Relaxed surfaces of Zr5Bi2C3 (R-3m)

Miller indices refer to the conventional cell with roughly a = 3.5 Å, c = 50.7 Å. A slab's termination, or an adsorbate's site, needn't be the most stable one. Unless it was free, the lattice is the bulk crystal's, which may come from another functional.

A (0001) slab (2 Bi, 3 C and 5 Zr atoms), relaxed in r2SCAN with the first 4 atoms held:
10
Lattice="3.4458 0 0 -1.7229 2.9842 0 0 0 29.7143" pbc="T T F"
Bi 0 0 12.323
Zr 1.723 0.995 14.752
C 0 1.989 15.873
Zr 0 0 17.268
Zr 0 0 7.494
C 0 1.989 8.673
Zr 1.723 0.995 9.9
C 1.723 0.995 18.67
Zr 0 1.989 19.809
Bi 0 0 22.339

A (01-18) slab (8 Bi, 12 C and 20 Zr atoms), relaxed in r2SCAN with the first 16 atoms held:
40
Lattice="3.4458 0 0 0 18.8934 0 0 0 25.9354" pbc="T T F"
Bi 1.723 14.581 10.991
C 1.723 10.523 11.3
Zr 0 8.838 11.614
C 0 18.285 11.614
C 1.723 7.153 11.929
Bi 1.723 3.095 12.238
Zr 0 5.718 12.359
Zr 0 16.358 12.913
Zr 1.723 0.061 13.022
Zr 1.723 10.701 13.576
Bi 0 13.324 13.698
C 0 9.266 14.007
Zr 1.723 7.581 14.321
C 1.723 17.028 14.321
C 0 5.896 14.635
Bi 0 1.839 14.944
Bi 0 15.837 7.617
Zr 0 18.731 7.755
Zr 1.723 13.197 8.437
C 0 11.795 8.65
C 1.723 0.599 8.921
Zr 1.723 10.097 9.094
Bi 0 4.439 9.252
C 0 8.449 9.295
Zr 1.723 7 9.653
Zr 1.723 17.503 10.198
Zr 0 1.321 10.317
Zr 0 11.987 10.982
Zr 1.723 4.432 14.954
Zr 1.723 15.099 15.618
Zr 0 17.809 15.737
Zr 0 9.419 16.282
C 1.723 7.97 16.641
Bi 1.723 11.98 16.684
Zr 0 6.322 16.842
C 0 15.82 17.014
C 1.723 4.625 17.285
Zr 0 3.222 17.499
Zr 1.723 16.582 18.181
Bi 1.723 0.583 18.318

A (10-14) slab (8 Bi, 12 C and 20 Zr atoms), relaxed in r2SCAN with the first 18 atoms held:
40
Lattice="3.4458 0 0 0 17.5917 0 0 0 28.7344" pbc="T T F"
Bi 1.723 4.143 11.795
Zr 0 6.726 12.216
Zr 0 14.241 12.514
C 1.723 8.121 12.914
Zr 1.723 16.917 12.914
Zr 0 2.001 13.314
Zr 0 9.515 13.611
Bi 1.723 12.099 14.032
C 0 15.782 14.198
C 1.723 1.135 14.536
Bi 0 4.818 14.702
Zr 1.723 7.401 15.123
Zr 1.723 14.916 15.421
Zr 0 0 15.821
C 0 8.796 15.821
Zr 1.723 2.676 16.221
Zr 1.723 10.19 16.518
Bi 0 12.774 16.939
Zr 0 0.621 7.793
Bi 0 3.503 8.204
C 1.723 17.339 8.798
Zr 1.723 5.947 9.511
C 0 7.333 9.973
Zr 0 16.333 10.236
Zr 1.723 1.462 10.427
Zr 1.723 8.783 10.691
Bi 0 11.352 10.812
C 1.723 15.167 11.377
C 0 0.481 11.659
C 1.723 16.436 17.076
C 0 1.749 17.357
Bi 1.723 5.565 17.922
Zr 0 8.134 18.043
Zr 0 15.454 18.307
Zr 1.723 0.584 18.499
C 1.723 9.584 18.761
Zr 0 10.97 19.224
C 0 17.169 19.937
Bi 1.723 13.414 20.53
Zr 1.723 16.296 20.942

A (01-12) slab (8 Bi, 12 C and 20 Zr atoms), relaxed in r2SCAN with the first 18 atoms held:
40
Lattice="3.4458 0 0 0 17.2509 0 0 0 28.6805" pbc="T T F"
Zr 0 6.859 11.732
C 1.723 0.813 12.031
Bi 0 11.65 12.288
C 1.723 7.937 12.858
Zr 0 16.563 12.858
Bi 0 4.225 13.429
C 1.723 15.061 13.685
Zr 0 9.015 13.985
Zr 1.723 1.696 14.136
Zr 0 13.834 14.544
Zr 1.723 6.515 14.696
C 0 0.469 14.995
Bi 1.723 11.306 15.252
C 0 7.593 15.822
Zr 1.723 16.218 15.822
Bi 1.723 3.88 16.393
C 0 14.717 16.65
Zr 1.723 8.671 16.949
Bi 0 4.94 7.109
Zr 1.723 2.435 8.397
Zr 1.723 7.108 8.888
C 0 1.194 9.104
C 0 8.254 9.839
Zr 1.723 16.972 10.075
Bi 1.723 4.59 10.378
C 0 15.438 10.779
Zr 1.723 9.323 11.006
Zr 0 2.117 11.253
Zr 1.723 14.203 11.573
Zr 0 1.327 17.108
Zr 1.723 13.413 17.428
Zr 0 6.207 17.675
C 1.723 0.092 17.902
Bi 0 10.94 18.302
Zr 0 15.809 18.605
C 1.723 7.276 18.842
C 1.723 14.337 19.576
Zr 0 8.422 19.793
Zr 0 13.095 20.284
Bi 1.723 10.59 21.571

A (0001) slab (2 Bi, 3 C and 5 Zr atoms), relaxed in r2SCAN with the first 3 atoms held:
10
Lattice="3.4458 0 0 -1.7229 2.9842 0 0 0 29.7059" pbc="T T F"
Zr 1.723 0.995 12.532
Bi 0 1.989 14.962
Zr 1.723 0.995 17.383
Zr 0 0 7.513
C 1.723 0.995 8.579
Zr 0 1.989 10.024
C 0 0 11.404
C 0 0 18.597
Zr 0 1.989 19.812
Bi 1.723 0.995 22.338

A (0 2 -2 13) slab (16 Bi, 24 C and 40 Zr atoms), relaxed in r2SCAN with the first 36 atoms held:
80
Lattice="3.4458 0 0 1.7229 36.6301 0 0 0 27.8706" pbc="T T F"
Bi 3.446 21.362 11.688
Zr 1.723 18.738 11.761
C 3.446 32.866 11.776
Zr 1.723 8.086 11.995
C 1.723 25.102 12.036
Zr 3.446 5.488 12.078
C 3.446 17.338 12.296
Zr 1.723 31.467 12.311
Bi 3.446 28.842 12.384
Zr 1.723 15.681 12.734
Bi 3.446 2.52 13.084
C 3.446 14.024 13.172
Zr 3.446 36.526 13.157
C 1.723 6.26 13.432
Zr 3.446 25.874 13.391
Zr 1.723 23.277 13.474
Zr 1.723 12.625 13.707
C 1.723 35.127 13.692
Bi 3.446 10 13.78
Zr 3.446 33.47 14.13
Bi 1.723 20.309 14.48
Zr 3.446 17.684 14.553
C 1.723 31.812 14.568
Zr 3.446 7.033 14.787
C 3.446 24.049 14.828
Zr 1.723 4.435 14.87
C 1.723 16.285 15.088
Zr 3.446 30.413 15.103
Bi 1.723 27.789 15.176
Zr 3.446 14.628 15.526
Bi 1.723 1.467 15.876
Zr 1.723 35.472 15.949
C 1.723 12.971 15.964
C 3.446 5.207 16.224
Zr 1.723 24.821 16.183
Zr 3.446 22.223 16.266
Bi 3.446 4.756 7.137
Zr 1.723 2.026 7.787
C 3.446 0.661 8.188
Bi 1.725 22.365 8.246
Zr 1.722 25.262 8.155
Zr 3.446 35.608 8.77
C 1.723 33.991 9.083
Zr 3.447 19.767 9.207
C 3.445 26.109 9.263
Bi 1.722 29.976 9.307
Zr 1.723 6.445 9.389
C 1.724 18.377 9.494
Zr 3.446 32.566 9.534
Zr 3.446 16.714 10.1
Bi 1.724 3.636 10.225
C 1.723 15.103 10.443
Zr 3.446 1.012 10.484
C 3.445 7.279 10.603
Zr 1.722 26.93 10.603
Bi 1.723 11.111 10.703
Zr 3.445 24.218 10.682
Zr 3.446 13.688 10.92
C 3.446 36.177 10.935
Zr 1.723 34.525 11.409
Zr 3.446 11.515 16.399
C 3.446 34.089 16.433
Bi 1.719 8.874 16.71
Zr 1.723 32.443 16.761
Zr 1.723 16.607 17.344
C 3.445 30.786 17.376
Zr 3.446 3.4 17.593
Zr 1.724 6.066 17.604
Bi 3.447 19.194 17.552
C 1.723 23.002 17.632
Zr 1.722 29.389 17.655
C 3.446 15.188 17.809
Zr 1.723 13.561 18.131
Bi 3.445 26.744 18.587
C 3.447 11.906 18.715
Zr 3.446 23.84 18.741
C 1.723 4.132 18.981
Zr 1.725 10.532 19.069
Zr 3.446 5.04 20.069
Bi 3.45 7.95 20.148

A (0 1 -1 11) slab (20 Bi, 30 C and 50 Zr atoms), relaxed in r2SCAN:
100
Lattice="6.8916 0 0 1.7229 20.3313 0 0 0 27.5757" pbc="T T F"
C 5.169 1.127 7.754
Bi 3.426 5.198 8.188
Bi 6.906 5.202 8.184
Bi 3.445 16.614 8.218
Bi 6.89 16.552 8.172
Zr 6.893 19.501 8.542
Zr 3.446 19.562 8.572
Zr 3.516 1.812 8.818
Zr 6.822 1.815 8.814
Zr 1.721 13.901 8.778
Zr 5.169 13.9 8.779
C 3.446 12.5 8.913
C 6.89 12.499 8.914
Zr 1.722 7.66 9.126
Zr 5.168 7.656 9.125
C 3.446 9.136 9.053
C 6.89 9.136 9.053
Zr 1.722 10.77 9.143
Zr 5.168 10.767 9.141
C 1.72 20.062 9.919
C 5.174 20.06 9.919
Bi 1.723 3.439 10.833
Bi 5.17 3.442 10.788
Zr 1.739 17.938 10.953
Zr 5.154 17.935 10.954
Zr 3.446 12.372 11.26
Zr 6.889 12.371 11.263
Zr 1.724 0.206 11.416
C 1.723 7.442 11.377
C 5.168 7.442 11.375
Zr 3.444 9.152 11.441
Zr 6.892 9.152 11.442
C 1.722 10.845 11.398
C 5.167 10.845 11.396
Bi 1.722 14.978 11.439
Bi 5.168 14.976 11.444
Zr 5.17 0.164 11.453
Zr 3.445 5.956 11.479
Zr 6.892 5.956 11.479
C 3.446 18.422 12.476
C 6.893 18.411 12.472
Bi 3.451 1.73 13.429
Bi 6.889 1.731 13.427
Zr 3.448 16.367 13.605
Zr 6.888 16.368 13.602
Zr 1.722 10.7 13.681
Zr 5.168 10.692 13.674
C 3.446 5.772 13.752
C 6.892 5.772 13.751
Zr 1.723 7.484 13.789
Zr 5.169 7.482 13.786
C 3.446 9.194 13.824
C 6.891 9.194 13.824
Zr 1.723 4.274 13.902
Zr 5.17 4.266 13.895
Zr 1.726 18.93 13.974
Zr 5.166 18.93 13.971
Bi 3.441 13.236 14.147
Bi 6.894 13.236 14.148
C 1.722 16.887 15.104
C 5.168 16.875 15.099
Zr 3.448 5.814 16.134
Zr 6.891 5.814 16.134
Zr 3.447 9.01 16.096
Zr 6.891 9.01 16.097
Zr 1.721 14.802 16.123
Bi 3.447 20.321 16.132
Bi 6.893 20.319 16.137
C 1.724 4.121 16.18
C 5.169 4.121 16.177
C 1.724 7.524 16.201
C 5.169 7.524 16.199
Zr 5.168 14.76 16.16
Zr 3.446 2.594 16.315
Zr 6.894 2.595 16.313
Zr 3.46 17.362 16.622
Zr 6.876 17.36 16.623
Bi 5.168 11.527 16.742
Bi 1.722 11.524 16.788
C 3.441 15.238 17.657
C 6.895 15.236 17.657
Zr 1.724 4.199 18.434
Zr 5.17 4.196 18.433
Zr 5.17 7.306 18.45
C 3.446 5.83 18.523
C 6.893 5.83 18.522
Zr 1.724 7.31 18.451
C 3.446 2.467 18.662
C 6.893 2.467 18.662
Zr 1.723 1.066 18.796
Zr 5.17 1.065 18.798
Zr 3.376 13.154 18.758
Zr 6.962 13.151 18.761
Zr 5.169 15.736 19.004
Zr 1.721 15.796 19.034
Bi 3.465 9.768 19.388
Bi 6.878 9.764 19.392
Bi 1.724 18.745 19.404
Bi 5.169 18.684 19.357
C 1.723 13.839 19.821

A (01-15) slab (8 Bi, 12 C and 20 Zr atoms), relaxed in r2SCAN with the first 19 atoms held:
40
Lattice="3.4458 0 0 1.7229 17.843 0 0 0 27.8078" pbc="T T F"
Zr 1.723 8.549 11.71
Zr 1.723 16.179 11.853
Zr 3.446 5.966 11.996
C 3.446 14.562 12.419
Zr 1.723 13.208 13.062
Bi 3.446 3.086 13.232
C 1.723 6.842 13.286
Bi 3.446 10.598 13.34
Zr 1.723 0.475 13.51
C 1.723 16.965 14.153
Zr 3.446 7.718 14.576
Zr 3.446 15.348 14.719
Zr 1.723 5.134 14.862
C 1.723 13.73 15.285
Zr 3.446 12.377 15.928
Bi 1.723 2.254 16.098
C 3.446 6.01 16.152
Bi 1.723 9.766 16.206
Zr 1.723 17.487 16.376
Bi 3.446 4.853 7.127
Zr 1.723 2.179 7.977
C 3.446 0.846 8.476
Zr 1.723 6.711 9.242
Zr 3.446 17.058 9.182
C 1.723 15.458 9.618
Bi 1.723 11.474 10.194
Zr 3.446 14.073 10.194
Bi 1.723 3.972 10.289
C 3.446 7.639 10.386
Zr 3.446 1.378 10.744
C 3.446 17.794 11.304
C 3.446 16.148 16.961
Zr 1.723 7.019 17.436
Zr 1.723 14.531 17.422
Zr 3.446 4.331 17.65
C 3.446 12.942 18.162
Zr 1.723 11.566 18.553
C 1.723 5.19 18.961
Bi 3.446 9.066 19.74
Zr 3.446 6.171 19.981

A (0 1 -1 11) slab (10 Bi, 15 C and 25 Zr atoms), relaxed in r2SCAN with the first 19 atoms held:
50
Lattice="3.4458 0 0 1.7229 20.3313 0 0 0 28.1253" pbc="T T F"
Zr 1.723 7.462 12.53
Zr 3.446 13.157 12.626
Bi 1.723 18.828 12.706
C 3.446 5.983 12.766
C 3.446 2.559 12.94
Zr 1.723 4.271 12.853
Bi 3.446 10.046 13
Zr 1.723 15.716 13.08
Zr 1.723 1.08 13.176
C 1.723 13.634 14.111
Zr 3.446 5.856 15.045
Zr 1.723 11.551 15.141
Bi 3.446 17.222 15.221
C 1.723 4.377 15.281
Zr 3.446 2.665 15.368
C 1.723 0.953 15.455
Bi 1.723 8.44 15.515
Zr 3.446 14.11 15.595
Zr 1.723 19.805 15.691
Bi 3.444 13.295 7.243
Zr 1.723 10.51 7.723
C 3.446 9.088 7.772
Zr 3.447 16.146 7.842
C 3.446 5.64 8.038
Zr 1.723 7.384 8.054
Zr 1.723 4.239 8.278
C 1.724 16.795 9.09
Bi 1.723 0.288 9.782
Zr 3.447 9.054 10.135
Zr 1.723 14.662 10.091
C 1.723 7.529 10.282
Zr 3.446 5.851 10.418
Bi 1.723 11.709 10.367
C 1.723 4.157 10.477
Zr 3.446 17.318 10.569
Zr 3.446 2.656 10.678
C 3.446 15.229 11.604
C 3.446 12.032 16.629
Zr 1.723 4.255 17.554
Zr 3.445 9.894 17.583
Zr 1.723 1.13 17.723
C 3.446 2.774 17.722
Zr 3.444 18.306 18.005
C 1.723 19.707 17.998
Zr 1.723 12.535 18.118
Bi 1.722 15.574 18.11
Bi 3.446 6.719 18.334
C 1.722 10.386 19.061
Zr 3.445 10.746 20.389
Bi 3.446 13.62 20.715

A (20-25) slab (14 Bi, 21 C and 35 Zr atoms), relaxed in r2SCAN with the first 35 atoms held:
70
Lattice="3.4458 0 0 -1.7229 34.6306 0 0 0 28.52" pbc="T T F"
Zr 0 19.734 11.93
Bi 1.723 12.206 12.017
C 1.723 25.866 12.045
Bi 0 4.895 12.073
Zr 0 31.998 12.16
C 0 15.862 12.492
Zr 1.723 7.434 12.71
Zr 0 0 12.783
Zr 0 27.197 12.857
C 1.723 18.768 13.075
Zr 1.723 2.633 13.406
C 0 8.765 13.522
Bi 0 22.424 13.55
Bi 1.723 29.736 13.494
Zr 1.723 14.897 13.637
C 0 33.392 13.968
Zr 1.723 24.963 14.186
Zr 1.723 10.096 14.334
Zr 0 17.53 14.26
C 0 1.667 14.552
Zr 1.723 20.162 14.883
Bi 1.723 5.323 15.026
Bi 0 12.635 14.97
C 0 26.294 14.998
Zr 1.723 32.426 15.114
C 1.723 16.291 15.445
Zr 1.723 0.429 15.737
Zr 0 7.862 15.663
Zr 1.723 27.625 15.81
C 0 19.197 16.028
Zr 0 3.061 16.36
Bi 0 30.165 16.447
C 1.723 9.193 16.475
Bi 1.723 22.853 16.503
Zr 0 15.325 16.59
Zr 1.723 1.739 7.803
Bi 1.723 4.578 8.46
C 0 0.766 8.718
Zr 1.723 19.241 9.245
Bi 1.723 22.088 9.942
Zr 0 6.926 9.97
C 0 18.254 10.142
Zr 0 34.28 10.06
Zr 0 2.341 10.489
C 1.723 8.288 10.539
C 1.723 32.99 11.094
Zr 0 9.645 11.398
Zr 0 24.487 11.445
Zr 1.723 17.109 11.508
C 1.723 1.254 11.636
C 1.723 33.803 16.892
Zr 1.723 17.916 17.048
Zr 0 25.414 17.111
Zr 0 10.603 17.196
C 1.723 2.048 17.417
Bi 1.723 13.145 17.947
C 1.723 26.789 17.988
Zr 0 32.724 18.033
Bi 0 5.86 18.329
C 0 16.721 18.404
Zr 0 0.784 18.461
Zr 1.723 8.431 18.62
Zr 0 28.126 18.574
C 0 9.847 19.428
Zr 1.723 15.724 19.42
C 0 34.286 19.805
Zr 1.723 11.17 20.047
Bi 1.723 30.462 20.084
Zr 1.723 33.31 20.716
Bi 0 13.691 21.27

A (0 1 -1 41) slab (18 Bi, 27 C and 45 Zr atoms), relaxed in r2SCAN with the first 57 atoms held:
90
Lattice="3.4458 0 0 1.7229 44.2373 0 0 0 30.1554" pbc="T T F"
Zr 3.446 16.668 11.795
Zr 3.446 3.784 11.946
C 1.723 26.437 11.933
Bi 1.723 35.148 12.124
Zr 1.723 22.228 12.188
C 1.723 18.019 12.442
Zr 3.446 40.672 12.43
Zr 3.446 27.788 12.581
C 3.446 42.971 12.766
Zr 1.723 13.917 12.951
Zr 1.723 1.033 13.102
C 3.446 23.686 13.089
Zr 3.446 19.477 13.344
Bi 3.446 32.397 13.28
Bi 3.446 6.556 13.408
C 3.446 15.268 13.598
Zr 1.723 37.92 13.586
Zr 1.723 25.037 13.737
C 1.723 40.22 13.922
Zr 3.446 11.165 14.107
C 1.723 20.934 14.245
Zr 1.723 42.519 14.258
Bi 1.723 29.646 14.436
Zr 1.723 16.725 14.5
Bi 1.723 3.805 14.564
Zr 3.446 35.169 14.742
C 1.723 12.516 14.754
Zr 3.446 22.285 14.893
C 3.446 37.468 15.078
Zr 1.723 8.414 15.263
C 3.446 18.183 15.401
Zr 3.446 39.768 15.414
Bi 3.446 26.895 15.592
Bi 3.446 1.054 15.72
Zr 3.446 13.974 15.656
C 3.446 9.765 15.91
Zr 1.723 32.418 15.897
Zr 1.723 19.534 16.049
C 1.723 34.717 16.234
Zr 3.446 5.663 16.419
C 1.723 15.432 16.557
Zr 1.723 37.016 16.57
Bi 1.723 24.144 16.748
Zr 1.723 11.223 16.812
Bi 3.446 42.54 16.876
C 1.723 7.014 17.066
Zr 3.446 29.667 17.053
Zr 3.446 16.783 17.205
C 3.446 31.966 17.39
Zr 1.723 2.912 17.575
C 3.446 12.681 17.713
Zr 3.446 34.265 17.726
Zr 3.446 8.472 17.968
Bi 1.723 39.789 18.032
C 3.446 4.263 18.222
Zr 1.723 26.916 18.209
Zr 1.723 14.032 18.361
Bi 3.446 2.163 7.336
Zr 1.723 24.84 8.39
Bi 3.446 43.367 8.523
C 3.446 26.114 8.993
Zr 3.446 4.489 9.085
Zr 3.446 22.14 9.504
Bi 1.723 40.64 9.682
Zr 1.723 27.543 9.968
Zr 1.723 1.826 10.091
C 1.723 23.458 10.136
C 1.723 4.173 10.433
Zr 1.723 19.391 10.663
C 3.446 29.121 10.674
Bi 3.446 37.88 10.88
Zr 3.446 24.939 11.073
C 3.446 20.736 11.245
Zr 1.723 43.398 11.248
Zr 1.723 30.26 11.497
C 3.446 1.464 11.606
C 1.723 29.241 18.542
C 1.723 9.952 18.891
Zr 1.723 31.539 18.897
Zr 1.723 5.821 19.005
Bi 3.446 37.045 19.276
Zr 3.446 11.29 19.491
C 3.446 26.525 19.723
C 3.446 7.247 20.001
Zr 3.446 28.874 20.059
Bi 1.723 34.293 20.483
Zr 1.723 8.529 20.615
Zr 1.723 26.213 21.068
Bi 3.446 31.584 21.625
Bi 1.723 28.539 22.817

A (10-11) slab (8 Bi, 12 C and 20 Zr atoms), relaxed in r2SCAN with the first 20 atoms held:
40
Lattice="3.4458 0 0 -1.7229 17.1646 0 0 0 29.3352" pbc="T T F"
Zr 1.723 14.768 11.764
Zr 1.723 9.925 12.045
Bi 1.723 5.111 12.324
Zr 1.723 0.173 12.611
Bi 0 12.4 12.898
Zr 0 7.586 13.177
Zr 0 2.742 13.458
C 1.723 16.002 13.685
C 1.723 8.842 14.101
C 1.723 1.682 14.516
Zr 0 14.941 14.743
Zr 0 10.098 15.024
Bi 0 5.283 15.304
Zr 0 0.346 15.59
Bi 1.723 12.573 15.877
Zr 1.723 7.758 16.156
Zr 1.723 2.915 16.437
C 0 16.175 16.664
C 0 9.015 17.08
C 0 1.855 17.495
Zr 0 2.343 7.801
C 1.723 1.292 8.63
Bi 0 5.108 8.715
Zr 0 0.058 9.868
Zr 1.723 7.332 10.417
Zr 1.723 2.706 10.529
C 0 15.853 10.783
C 0 8.657 11.095
C 0 1.52 11.574
Zr 1.723 15.041 17.654
Zr 1.723 10.371 17.926
Zr 1.723 0.458 18.402
Bi 1.723 5.539 18.646
Bi 0 12.801 18.916
Zr 0 8.078 19.148
C 1.723 16.296 19.611
C 1.723 9.421 20.077
Zr 0 15.225 20.554
Zr 0 10.663 20.858
Bi 1.723 13.049 22.294
